Relaxed crystal structures

ZrTi2Ge (I-4), relaxed in r2SCAN:
{"group": "I-4", "cell": {"a": 10.476, "c": 5.363}, "sites": [["Ti", "8g", 0.0826, 0.1046, 0.2061], ["Zr", "8g", 0.3536, 0.0262, 0.9854], ["Ti", "8g", 0.1855, 0.2177, 0.7551], ["Ge", "8g", 0.2794, 0.0363, 0.4778]]}
